Relaxed structures from a DFT study of the aqueous cleavage of the Zr-O bond of Zr(OH)3-OSi(OH)3 (a cluster model of a silicate of Zr) by OH⁻; 3 further explicit waters, hydrolysis

They can include metastable forms and fragments. Learned potentials proposed many of the starting structures.

The reactants' complex (13 H, 11 O, 1 Si and 1 Zr atoms, charge -1, singlet), relaxed in B3LYP-D4 in a continuum of water:
26
pbc="F F F"
O 2.718 2.262 1.127
Si 1.469 1.182 1.248
O 1.937 -0.059 2.226
O 0.306 2.1 1.957
O 1.001 0.571 -0.166
Zr 0.478 -1.252 -1.028
O 1.529 -2.097 0.616
O 1.961 -1.279 -2.412
O -1.271 -1.243 0.611
O -0.261 -3.084 -1.52
O -2.151 1.264 1.12
O -2.088 2.05 -1.426
O -0.993 -0.225 -2.134
H 3.587 1.895 0.913
H 1.824 -0.938 1.748
H -0.624 1.843 1.748
H 1.325 -2.99 0.923
H 2.611 -0.573 -2.527
H -1.653 -0.354 0.839
H -1.645 1.2 -1.744
H -2.208 1.641 0.195
H -0.971 -1.619 1.453
H -2.998 1.449 1.551
H -1.429 2.748 -1.555
H -0.824 -3.753 -1.112
H -1.627 -0.739 -2.653

The products' complex (13 H, 11 O, 1 Si and 1 Zr atoms, charge -1, singlet), relaxed in B3LYP-D4 in a continuum of water:
26
pbc="F F F"
O 0.92 -4.486 -0.455
Si 0.53 -2.893 -0.463
O 1.606 -2.069 0.455
O -0.989 -2.703 0.12
O 0.623 -2.461 -2.039
Zr -0.564 1.275 -0.695
O -0.284 0.019 -2.306
O 1.23 0.519 0.253
O -1.582 -0.159 0.44
O 0.574 2.922 -1.185
O -0.938 2.457 1.338
O 0.767 1.006 2.84
O -2.218 2.204 -1.443
H 0.983 -4.939 0.398
H 1.506 -1.064 0.413
H -1.267 -1.745 0.268
H -0.868 0.098 -3.074
H 2.063 0.95 0.015
H -1.793 -0.019 1.373
H 0.356 0.227 3.243
H -0.395 2.031 2.054
H -0.66 3.386 1.309
H 0.293 -1.531 -2.22
H 1.025 0.722 1.917
H 1.399 3.161 -0.741
H -2.318 3.09 -1.815
